Relaxed point defects in RaSnO3 (P63/mmc)

Each is one defect in a periodic cell, named by the atoms that it adds and removes. Nearby atoms may have rearranged, and its site needn't be the most stable one. Unless it was free, the lattice is the bulk crystal's, which may come from another functional.

One O vacancy (O53Ra18Sn18, charge +2), loosely relaxed in r2SCAN+rVV10:
89
Lattice="8.9444 5.164 0 0 10.3281 0 0 0 14.6506" pbc="T T T"
O 2.977 3.555 1.237
O 1.512 6.033 1.163
O 4.446 6.032 1.17
O 7.475 6.005 1.185
O 5.984 8.626 1.156
O 4.454 11.083 1.245
O 7.425 11.167 1.196
O 8.913 13.788 1.153
Ra 2.981 8.568 1.305
O 1.499 11.08 1.26
Ra 5.998 3.462 1.386
Ra 8.905 8.627 1.387
Sn 2.979 1.798 2.117
Sn 0.008 6.899 2.229
Sn 5.953 6.899 2.23
O 1.675 2.179 3.662
Ra 8.842 5.144 3.662
O 0.046 5.328 3.659
Ra 2.98 5.265 3.659
O 5.921 5.326 3.66
O 1.366 7.717 3.661
O 4.596 7.712 3.662
O 7.318 7.658 3.66
Ra 6.065 10.307 3.662
O 4.288 12.497 3.66
O 7.589 12.821 3.661
Sn 0.009 6.899 5.091
Sn 5.954 6.898 5.091
Sn 2.98 1.799 5.205
Ra 8.905 8.625 5.932
Ra 5.999 13.789 5.933
Ra 2.982 8.569 6.017
O 2.979 3.553 6.089
O 7.478 6.003 6.133
O 1.503 11.078 6.063
O 4.457 11.081 6.07
O 7.428 11.163 6.127
O 1.515 6.031 6.154
O 4.448 6.029 6.152
O 5.986 8.623 6.168
O 8.913 13.785 6.171
Sn -0.001 0.001 7.327
Sn 5.964 10.329 7.327
Sn 2.981 5.195 7.351
O 0.04 1.73 8.447
O 5.929 12.058 8.446
O 1.521 4.32 8.497
O 4.445 4.317 8.491
O 7.466 4.333 8.509
O 2.983 6.908 8.486
O 1.477 9.495 8.496
O 4.49 9.495 8.502
O 7.445 9.495 8.502
Ra 2.983 1.727 8.85
Ra 5.971 6.896 8.781
Ra 8.937 12.059 8.781
Sn 0.009 3.45 9.561
Sn 5.955 3.45 9.561
Sn 2.982 8.63 9.576
O 1.363 2.661 10.985
O 4.6 2.661 10.986
O 0.012 5.007 10.986
O 5.951 5.008 10.987
Ra 2.982 5.195 10.989
Ra 8.927 5.163 10.987
O 1.623 7.845 10.986
O 4.339 7.843 10.985
O 7.608 7.815 10.986
O 2.982 10.2 10.987
Ra 5.981 10.326 10.987
O 7.3 12.98 10.985
Sn 0.01 3.449 12.411
Sn 5.955 3.45 12.411
Sn 2.983 8.628 12.396
Ra 2.984 1.727 13.123
Ra 5.971 6.894 13.193
Ra 8.938 12.058 13.192
O 0.04 1.728 13.523
O 1.523 4.316 13.476
O 4.448 4.314 13.486
O 7.468 4.329 13.462
O 2.984 6.905 13.484
O 1.481 9.494 13.48
O 4.493 9.492 13.469
O 7.448 9.492 13.473
O 5.931 12.056 13.522
Sn 2.981 5.194 14.622
Sn 8.942 5.165 14.643
Sn 5.965 10.329 14.643

One O vacancy (O53Ra18Sn18), loosely relaxed in r2SCAN+rVV10:
89
Lattice="8.9444 5.164 0 0 10.3281 0 0 0 14.6506" pbc="T T T"
Sn 2.981 5.117 0.036
O 1.43 0.875 1.141
O 4.527 11.181 1.147
O 4.454 5.939 1.225
O 1.522 5.97 1.221
O 7.448 6.006 1.162
O 0.02 8.626 1.199
O 5.943 8.613 1.186
O 7.46 11.172 1.16
Ra 8.892 8.601 1.458
Ra 2.981 8.681 1.459
Ra 6.015 13.767 1.458
Sn 2.983 1.941 2.114
Sn 0.011 6.881 2.251
Sn 5.953 6.879 2.253
O 2.98 10.614 3.543
Ra 0.031 0.041 3.65
O 1.601 2.595 3.686
O 4.363 2.595 3.683
Ra 2.982 5.206 3.705
O 5.977 5.337 3.688
O 1.363 7.683 3.677
O 4.6 7.681 3.672
O 7.313 7.687 3.66
Ra 5.931 10.368 3.651
O 8.934 10.501 3.682
O 7.594 12.848 3.661
Sn 2.981 1.762 5.03
Sn 5.968 6.908 5.096
Sn 8.938 12.072 5.096
Ra 0.001 3.466 5.886
Ra 5.961 3.465 5.886
Ra 2.981 8.645 5.89
O 5.964 8.655 6.141
O 1.48 11.179 6.112
O 4.48 11.179 6.115
O 8.938 13.819 6.142
O 2.981 3.475 6.17
O 1.509 6.037 6.159
O 4.447 6.039 6.152
O 7.475 6.045 6.162
O 7.428 11.206 6.153
Sn 0.005 0.018 7.316
Sn 2.981 5.177 7.334
Sn 5.958 10.346 7.315
O 0.022 1.707 8.499
O 1.513 4.337 8.523
O 4.455 4.338 8.518
O 7.477 4.333 8.513
O 2.983 6.868 8.509
O 1.477 9.483 8.492
O 4.49 9.484 8.497
O 7.435 9.499 8.508
O 5.948 12.036 8.496
Ra 2.982 1.728 8.728
Ra 0 6.89 8.762
Ra 5.965 6.891 8.762
Sn 0.003 3.447 9.561
Sn 5.962 3.447 9.562
Sn 2.982 8.606 9.564
O 1.358 2.649 10.981
O 0.013 4.994 11.022
O 5.954 4.994 11.021
Ra 2.983 5.136 10.983
O 1.627 7.799 10.985
O 4.334 7.8 10.985
O 7.587 7.819 10.97
O 2.981 10.148 10.996
Ra 0 10.304 10.978
Ra 5.961 10.304 10.979
O 4.605 12.975 10.977
O 7.32 12.981 10.973
Sn 2.981 8.552 12.418
Sn 8.942 8.568 12.416
Sn 5.964 13.731 12.415
Ra 5.965 6.855 13.221
Ra 2.981 11.985 13.164
Ra 8.94 12.019 13.22
O 8.905 6.785 13.395
O 5.996 11.952 13.402
O 2.985 6.77 13.454
O 1.479 9.418 13.483
O 4.486 9.42 13.477
O 7.433 9.416 13.494
O 7.474 14.574 13.497
O 1.504 4.189 13.563
O 4.455 4.191 13.552
Sn 5.965 10.308 14.64
Sn 8.94 15.473 14.64

One O vacancy (O53Ra18Sn18, charge +1, atomic moments summing to 0.6 μB), loosely relaxed in r2SCAN+rVV10:
89
Lattice="8.9444 5.164 0 0 10.3281 0 0 0 14.6506" pbc="T T T"
O 5.974 8.603 1.143
O 8.916 13.765 1.139
O 2.971 3.461 1.161
O 1.516 6.005 1.183
O 4.438 5.999 1.196
O 7.463 5.991 1.184
O 4.49 11.1 1.242
O 7.433 11.151 1.198
Ra 2.981 8.558 1.328
O 1.462 11.09 1.262
Ra 8.923 8.613 1.417
Ra 5.979 13.777 1.415
Sn 2.979 1.753 2.201
Sn 0.007 6.889 2.235
Sn 5.952 6.888 2.236
O 1.627 2.423 3.664
Ra 2.979 5.205 3.66
Ra 8.851 5.158 3.66
O 0.032 5.329 3.658
O 5.935 5.325 3.659
O 1.364 7.718 3.66
O 4.598 7.713 3.663
O 7.313 7.669 3.66
Ra 6.053 10.325 3.66
O 4.337 12.748 3.661
O 7.593 12.832 3.662
Sn 2.98 1.753 5.122
Sn 0.008 6.888 5.086
Sn 5.953 6.887 5.086
Ra 8.923 8.612 5.905
Ra 5.981 13.776 5.905
Ra 2.981 8.557 5.992
O 1.519 5.997 6.131
O 4.441 5.994 6.126
O 7.467 5.986 6.131
O 1.466 11.087 6.062
O 4.493 11.09 6.068
O 7.436 11.148 6.123
O 2.978 3.455 6.17
O 5.979 8.596 6.187
O 8.921 13.76 6.188
Sn 2.981 5.175 7.335
Sn 8.939 5.163 7.325
Sn 5.969 10.327 7.324
O 0.027 1.741 8.443
O 5.94 12.07 8.443
O 1.517 4.345 8.518
O 4.45 4.343 8.511
O 7.477 4.345 8.528
O 2.984 6.906 8.47
O 1.479 9.507 8.503
O 4.49 9.508 8.509
O 7.435 9.507 8.521
Ra 2.983 1.735 8.801
Ra 5.967 6.897 8.769
Ra 8.942 12.061 8.769
Sn 0.007 3.453 9.563
Sn 5.958 3.453 9.562
Sn 2.983 8.625 9.568
O 1.363 2.659 10.985
O 4.601 2.659 10.986
O 0.004 5.01 10.988
O 5.957 5.011 10.988
Ra 2.982 5.185 10.986
Ra 8.937 5.17 10.986
O 1.626 7.835 10.986
O 4.339 7.835 10.984
O 7.602 7.814 10.986
O 2.982 10.191 10.987
Ra 5.973 10.334 10.986
O 7.307 12.979 10.983
Sn 0.009 3.451 12.409
Sn 5.959 3.451 12.408
Sn 2.984 8.623 12.402
Ra 2.984 1.733 13.173
Ra 5.968 6.895 13.203
Ra 8.943 12.059 13.203
O 7.481 4.341 13.442
O 0.032 1.736 13.523
O 1.52 4.34 13.455
O 4.455 4.334 13.471
O 2.99 6.899 13.494
O 1.484 9.5 13.476
O 4.493 9.502 13.462
O 7.439 9.5 13.458
O 5.946 12.063 13.52
Sn 2.981 5.174 14.638
Sn 8.939 5.162 14.647
Sn 5.969 10.326 14.646

One O vacancy (O53Ra18Sn18, charge +2), relaxed in HSE06:
89
Lattice="8.9444 5.164 0 0 10.3281 0 0 0 14.6506" pbc="T T T"
O 2.977 3.556 1.246
O 1.512 6.037 1.164
O 4.447 6.035 1.171
O 7.476 6.007 1.189
O 5.982 8.628 1.159
O 4.447 11.085 1.249
O 7.426 11.168 1.199
O 8.916 13.79 1.156
Ra 2.982 8.553 1.277
O 1.506 11.081 1.264
Ra 8.9 8.629 1.377
Ra 6.005 13.792 1.377
Sn 2.979 1.806 2.109
Sn 0.01 6.903 2.234
Sn 5.951 6.902 2.234
O 1.685 2.147 3.662
Ra 8.823 5.136 3.66
O 0.05 5.338 3.66
Ra 2.98 5.296 3.661
O 5.918 5.336 3.66
O 1.36 7.723 3.661
O 4.603 7.719 3.661
O 7.312 7.653 3.661
Ra 6.084 10.301 3.66
O 4.277 12.465 3.66
O 7.595 12.816 3.661
Sn 0.011 6.902 5.087
Sn 5.951 6.902 5.087
Sn 2.98 1.804 5.212
Ra 8.901 8.629 5.944
Ra 6.006 13.792 5.945
Ra 2.982 8.553 6.043
O 2.979 3.553 6.079
O 7.478 6.006 6.129
O 1.508 11.079 6.059
O 4.45 11.082 6.068
O 7.427 11.166 6.122
O 1.514 6.035 6.154
O 4.449 6.032 6.15
O 5.983 8.626 6.165
O 8.917 13.788 6.167
Sn 0.001 0.003 7.326
Sn 2.982 5.19 7.345
Sn 5.963 10.331 7.326
O 0.037 1.73 8.45
O 5.932 12.058 8.449
O 1.519 4.319 8.495
O 4.447 4.315 8.489
O 7.468 4.333 8.509
O 2.984 6.899 8.488
O 1.478 9.494 8.495
O 4.49 9.494 8.502
O 7.444 9.495 8.502
Ra 5.972 6.895 8.785
Ra 8.936 12.06 8.785
Ra 2.982 1.727 8.861
Sn 0.008 3.452 9.564
Sn 5.957 3.452 9.564
Sn 2.982 8.626 9.574
O 1.354 2.664 10.986
O 4.609 2.664 10.986
O 0.01 5.001 10.987
O 5.951 5.001 10.987
Ra 2.981 5.188 10.986
Ra 8.926 5.162 10.986
O 1.633 7.848 10.986
O 4.329 7.846 10.985
O 7.613 7.821 10.986
O 2.981 10.187 10.986
Ra 5.98 10.326 10.986
O 7.294 12.985 10.985
Sn 0.008 3.451 12.408
Sn 5.957 3.451 12.408
Sn 2.983 8.625 12.397
Ra 2.983 1.725 13.111
Ra 5.972 6.895 13.187
Ra 8.936 12.059 13.187
O 0.037 1.728 13.521
O 1.521 4.316 13.477
O 4.449 4.313 13.486
O 7.47 4.331 13.463
O 2.985 6.897 13.481
O 1.48 9.493 13.479
O 4.493 9.492 13.468
O 7.445 9.493 13.473
O 5.934 12.056 13.52
Sn 0.001 0.002 14.646
Sn 2.981 5.191 14.627
Sn 5.962 10.331 14.646

One O vacancy (O53Ra18Sn18), relaxed in HSE06:
89
Lattice="8.9444 5.164 0 0 10.3281 0 0 0 14.6506" pbc="T T T"
Sn 2.981 5.149 0.001
O 2.974 3.411 1.142
O 5.966 8.602 1.144
O 8.925 13.764 1.139
O 1.521 6.006 1.184
O 4.433 6.001 1.198
O 7.45 5.994 1.179
O 1.439 11.116 1.225
O 4.515 11.127 1.205
O 7.445 11.155 1.195
Ra 2.98 8.582 1.341
Ra 0.007 3.435 1.443
Ra 5.952 13.763 1.442
Sn 0.009 6.897 2.237
Sn 5.951 6.896 2.237
Sn 2.98 12.04 2.281
O 1.589 2.6 3.669
O 4.376 2.597 3.667
Ra 2.979 5.169 3.66
Ra 8.883 5.17 3.659
O 0.009 5.359 3.659
O 5.958 5.353 3.659
O 1.354 7.725 3.66
O 4.608 7.719 3.663
O 7.303 7.68 3.659
Ra 6.023 10.338 3.659
O 7.604 12.845 3.662
Sn 2.98 1.723 5.048
Sn 0.01 6.896 5.084
Sn 5.952 6.895 5.083
Ra 0.005 3.437 5.879
Ra 5.956 13.764 5.88
Ra 2.982 8.581 5.977
O 1.523 6.001 6.131
O 4.437 5.999 6.126
O 7.457 5.99 6.133
O 1.448 11.111 6.094
O 4.513 11.115 6.099
O 7.446 11.153 6.126
O 2.98 3.409 6.195
O 5.972 8.597 6.184
O 8.931 13.761 6.186
Sn 2.981 5.154 7.323
Sn 8.936 5.164 7.322
Sn 5.972 10.327 7.321
O 0.011 1.727 8.472
O 1.512 4.337 8.517
O 4.454 4.336 8.512
O 7.484 4.341 8.532
O 2.983 6.887 8.47
O 1.479 9.49 8.502
O 4.489 9.491 8.508
O 7.428 9.504 8.526
O 5.955 12.056 8.471
Ra 2.982 1.724 8.764
Ra 5.967 6.89 8.769
Ra 8.942 12.054 8.769
Sn 0.001 3.45 9.564
Sn 5.963 3.449 9.564
Sn 2.983 8.61 9.568
Ra 0.002 0.005 10.986
O 1.349 2.664 10.983
O 4.614 2.664 10.986
O 0.002 5.001 10.989
O 5.959 5 10.988
Ra 2.982 5.164 10.987
O 1.634 7.824 10.985
O 4.33 7.824 10.983
O 7.601 7.822 10.985
O 2.981 10.163 10.988
Ra 5.962 10.333 10.986
O 7.308 12.987 10.982
Sn 0.003 3.446 12.407
Sn 5.964 3.446 12.407
Sn 2.984 8.607 12.403
Ra 5.967 6.887 13.204
Ra 2.984 12.048 13.214
Ra 8.943 12.051 13.204
O 7.487 4.335 13.436
O 0.014 1.72 13.492
O 1.515 4.329 13.458
O 4.459 4.325 13.472
O 2.988 6.878 13.494
O 1.483 9.481 13.475
O 4.491 9.484 13.463
O 7.431 9.494 13.452
O 5.965 12.046 13.488
Sn 8.934 5.162 14.649
Sn 5.974 10.326 14.649

One O vacancy (O53Ra18Sn18, charge +1, atomic moments summing to 0.6 μB), loosely relaxed in HSE06:
89
Lattice="8.9444 5.164 0 0 10.3281 0 0 0 14.6506" pbc="T T T"
O 5.97 8.608 1.148
O 8.922 13.77 1.145
O 2.974 3.467 1.161
O 1.517 6.013 1.179
O 4.437 6.007 1.192
O 7.464 5.996 1.186
O 4.485 11.107 1.238
O 7.433 11.156 1.2
Ra 2.981 8.563 1.32
O 1.468 11.098 1.256
Ra 8.921 8.612 1.409
Ra 5.983 13.776 1.408
Sn 2.98 1.764 2.187
Sn 0.009 6.894 2.236
Sn 5.951 6.893 2.237
O 1.641 2.403 3.663
Ra 2.98 5.214 3.66
Ra 8.856 5.153 3.66
O 0.03 5.34 3.659
O 5.938 5.337 3.659
O 1.356 7.716 3.661
O 4.606 7.711 3.662
O 7.305 7.665 3.66
Ra 6.049 10.32 3.66
O 4.323 12.728 3.661
O 7.601 12.828 3.662
Sn 2.98 1.764 5.136
Sn 0.01 6.892 5.085
Sn 5.952 6.892 5.085
Ra 8.921 8.611 5.912
Ra 5.984 13.775 5.912
Ra 2.981 8.561 6
O 1.52 6.007 6.137
O 4.44 6.004 6.13
O 7.467 5.991 6.129
O 1.472 11.095 6.067
O 4.487 11.098 6.075
O 7.435 11.153 6.121
O 2.979 3.462 6.168
O 5.974 8.603 6.179
O 8.926 13.766 6.181
Sn 2.981 5.174 7.336
Sn 8.941 5.164 7.323
Sn 5.967 10.327 7.322
O 0.025 1.735 8.453
O 1.515 4.338 8.515
O 4.452 4.335 8.507
O 7.478 4.34 8.524
O 2.984 6.901 8.472
O 1.48 9.5 8.499
O 4.489 9.501 8.507
O 7.434 9.502 8.516
O 5.944 12.063 8.452
Ra 2.982 1.73 8.818
Ra 5.968 6.893 8.777
Ra 8.941 12.058 8.777
Sn 0.004 3.452 9.564
Sn 5.961 3.452 9.564
Sn 2.983 8.621 9.57
O 1.351 2.664 10.985
O 4.613 2.664 10.986
O 0.002 5.001 10.988
O 5.958 5.001 10.987
Ra 2.982 5.181 10.986
Ra 8.938 5.167 10.986
O 1.634 7.838 10.986
O 4.329 7.838 10.984
O 7.608 7.82 10.986
O 2.981 10.177 10.987
Ra 5.971 10.331 10.986
O 7.301 12.984 10.984
Sn 0.005 3.451 12.408
Sn 5.962 3.45 12.407
Sn 2.984 8.62 12.402
Ra 2.984 1.728 13.155
Ra 5.969 6.892 13.196
Ra 8.941 12.057 13.195
O 7.481 4.337 13.447
O 0.029 1.731 13.516
O 1.518 4.334 13.457
O 4.456 4.329 13.472
O 2.988 6.896 13.495
O 1.483 9.495 13.478
O 4.492 9.497 13.465
O 7.437 9.496 13.462
O 5.949 12.058 13.513
Sn 2.981 5.173 14.636
Sn 8.941 5.163 14.649
Sn 5.967 10.327 14.649
